Relaxed point defects in Cu2MgSiS4 (Pmn21)

Each is one defect in a periodic cell, named by the atoms that it adds and removes. Nearby atoms may have rearranged, and its site needn't be the most stable one. Unless it was free, the lattice is the bulk crystal's, which may come from another functional.

One interstitial Na atom (Cu16Mg8NaS32Si8, charge +1), loosely relaxed in HSE06:
65
Lattice="7.5434 6.4059 -6.17 7.5434 -6.4059 -6.17 -7.5434 6.4059 -6.17" pbc="T T T"
S 7.576 4.497 -16.416
S 5.515 7.448 -16.26
Cu 5.659 5.278 -15.416
S 11.318 2.008 -13.354
S 3.774 8.101 -13.421
S 3.781 2.023 -13.309
S 7.641 2.391 -13.076
S 1.689 5.365 -13.129
S 5.857 5.366 -13.13
Cu 9.44 1.136 -12.367
Cu 13.193 1.135 -12.363
Cu 5.821 1.304 -12.372
Cu 1.75 1.363 -12.355
Mg 3.773 4.279 -12.392
Si 7.59 4.397 -12.387
Cu 1.822 7.55 -12.329
Cu 5.723 7.551 -12.328
Na 3.769 -0.1 -11.432
S -0.027 4.494 -10.261
S 7.577 4.492 -10.261
S 7.516 -1.91 -10.246
S 9.575 1.043 -10.092
S 2.051 7.489 -10.052
S 5.498 7.49 -10.051
S 3.773 -2.328 -10.014
S 2.031 1.181 -9.997
S 5.515 1.178 -9.998
S -2.052 7.489 -10.013
S 11.316 -2.286 -9.924
S 3.776 4.188 -9.934
Si 11.316 1.998 -9.358
Mg 0.005 8.661 -9.35
Mg -0.074 2.287 -9.296
Mg 7.619 2.284 -9.297
Cu 1.874 5.31 -9.257
Cu 5.68 5.311 -9.257
Si 3.774 8.475 -9.301
Cu 1.925 -1.077 -9.227
Cu 5.622 -1.079 -9.228
Cu 9.433 -1.125 -9.247
Si 3.774 2.198 -9.238
Cu -1.926 5.295 -9.228
S 3.774 2.051 -7.13
S 1.689 5.374 -6.969
S 5.86 5.376 -6.97
S 7.448 -4.015 -6.905
S 1.765 -0.987 -6.943
S 5.778 -0.988 -6.943
S -0.005 2.364 -6.851
S 7.551 2.365 -6.851
S -5.752 5.355 -6.924
S -1.788 5.353 -6.923
Mg -3.775 3.85 -6.379
Mg 3.771 -2.187 -6.193
Si 7.498 -2.008 -6.217
Mg 3.776 4.288 -6.206
Si -0.022 4.382 -6.194
Si 7.571 4.383 -6.195
Cu 1.874 1.195 -6.136
Cu 5.673 1.194 -6.136
S 2.055 1.083 -3.842
S 3.775 -2.354 -3.733
Mg -0.001 2.254 -3.179
Cu 1.933 -1.112 -3.056
Si 3.773 2.099 -3.116

One interstitial Na atom (Cu16Mg8NaS32Si8, atomic moments summing to 0.5 μB), relaxed in HSE06:
65
Lattice="7.5434 6.4059 -6.17 7.5434 -6.4059 -6.17 -7.5434 6.4059 -6.17" pbc="T T T"
S 7.551 4.456 -16.418
S 5.504 7.448 -16.261
Cu 5.661 5.288 -15.411
S 11.318 2.012 -13.355
S 3.775 8.152 -13.424
S 3.774 2.005 -13.303
S 7.654 2.415 -13.112
S 1.706 5.366 -13.121
S 5.842 5.366 -13.122
Cu 9.428 1.146 -12.367
Cu 13.208 1.145 -12.366
Cu 1.68 1.29 -12.369
Cu 5.87 1.289 -12.368
Si 7.592 4.41 -12.395
Mg 3.774 4.249 -12.343
Cu 1.836 7.555 -12.33
Cu 5.713 7.553 -12.329
Na 3.774 0.001 -11.323
S -0.027 4.531 -10.271
S 7.575 4.531 -10.271
S 7.541 -1.95 -10.248
S 9.586 1.042 -10.092
S 2.065 7.478 -10.05
S 3.774 -2.295 -9.976
S 1.776 1.158 -10.039
S 5.771 1.158 -10.038
S -2.061 7.478 -10.005
S 5.483 7.478 -10.049
S 11.317 -2.278 -9.911
S 3.773 4.116 -9.92
Si 11.317 2.003 -9.371
Mg 0.007 8.628 -9.371
Si 3.774 2.046 -9.285
Mg -0.144 2.324 -9.289
Mg 7.691 2.324 -9.289
Cu 1.906 5.273 -9.257
Cu 5.642 5.271 -9.257
Si 3.774 8.49 -9.303
Cu 9.431 -1.116 -9.24
Cu 1.874 -1.037 -9.243
Cu 5.674 -1.039 -9.244
Cu -1.938 5.28 -9.219
S 3.774 2.073 -7.124
S 1.763 -0.974 -6.95
S 5.785 -0.974 -6.951
S 1.683 5.38 -6.968
S 5.864 5.379 -6.968
S 7.438 -3.991 -6.942
S -5.748 5.356 -6.914
S -1.791 5.356 -6.915
S -0.004 2.361 -6.844
S 7.552 2.361 -6.843
Mg -3.77 3.892 -6.33
Mg 3.774 -2.169 -6.216
Si 7.5 -1.996 -6.225
Mg 3.774 4.279 -6.205
Si -0.024 4.376 -6.192
Si 7.572 4.376 -6.192
Cu 1.899 1.208 -6.135
Cu 5.649 1.206 -6.135
S 3.773 -2.349 -3.76
S 2.066 1.072 -3.835
Mg -0.002 2.223 -3.201
Si 3.775 2.105 -3.105
Cu 1.941 -1.124 -3.047

One interstitial Na atom (Cu16Mg8NaS32Si8, charge -1), relaxed in HSE06:
65
Lattice="7.5434 6.4059 -6.17 7.5434 -6.4059 -6.17 -7.5434 6.4059 -6.17" pbc="T T T"
S 7.568 4.487 -16.426
S 5.491 7.439 -16.208
Cu 5.632 5.251 -15.415
S 3.796 1.918 -13.401
S 11.303 1.944 -13.354
S 3.88 8.446 -13.371
S 1.857 5.411 -13.153
S 5.84 5.338 -13.121
S 7.552 2.335 -13.023
Cu 1.794 1.112 -12.396
Cu 5.685 1.156 -12.355
Mg 3.806 4.16 -12.381
Si 7.562 4.353 -12.372
Cu 2.024 7.655 -12.416
Cu 13.222 1.147 -12.312
Cu 9.409 1.171 -12.31
Cu 5.676 7.496 -12.302
Si 1.266 3.565 -11.925
Na -0.099 6.271 -11.612
S 7.506 -1.892 -10.247
S 7.585 4.422 -10.247
S 2.071 0.997 -10.051
S 5.475 1.115 -10.074
S 0.065 4.212 -10.137
S -2.022 7.487 -10.102
S 2.028 7.46 -10.056
S 3.758 -2.363 -10.001
S 11.322 -2.325 -9.97
S 9.604 1.083 -10.026
S 5.505 7.458 -10.021
S 3.846 4.162 -9.919
Si 3.746 2.122 -9.351
Cu 5.526 -1.07 -9.266
Cu 9.446 -1.128 -9.252
Si 11.338 2.093 -9.322
Mg 7.53 2.191 -9.278
Cu -1.85 5.26 -9.284
Si 3.773 8.455 -9.301
Mg 0.011 8.696 -9.282
Cu 1.953 -1.168 -9.22
Mg 0.028 2.039 -9.171
Cu 1.902 5.236 -9.221
Cu 5.726 5.284 -9.214
S 3.595 2.163 -7.235
S 5.671 -1.018 -7.048
S -5.785 5.31 -6.975
S -1.685 5.378 -6.983
S 7.458 -4.074 -6.936
S 1.733 -1.069 -6.946
S 1.73 5.399 -6.924
S 5.881 5.373 -6.939
S -0.008 2.324 -6.76
S 7.513 2.314 -6.829
Mg 3.844 -2.187 -6.291
Cu 5.188 1.017 -6.244
Cu 1.869 1.097 -6.165
Mg -3.723 4.241 -6.25
Mg 3.805 4.313 -6.231
Si 7.581 4.333 -6.211
Si 0.02 4.373 -6.188
S 2.064 1.055 -3.882
S 3.81 -2.307 -3.818
Si 3.789 2.059 -3.158
Mg 0.023 2.277 -3.152
Cu 1.948 -1.139 -3.096
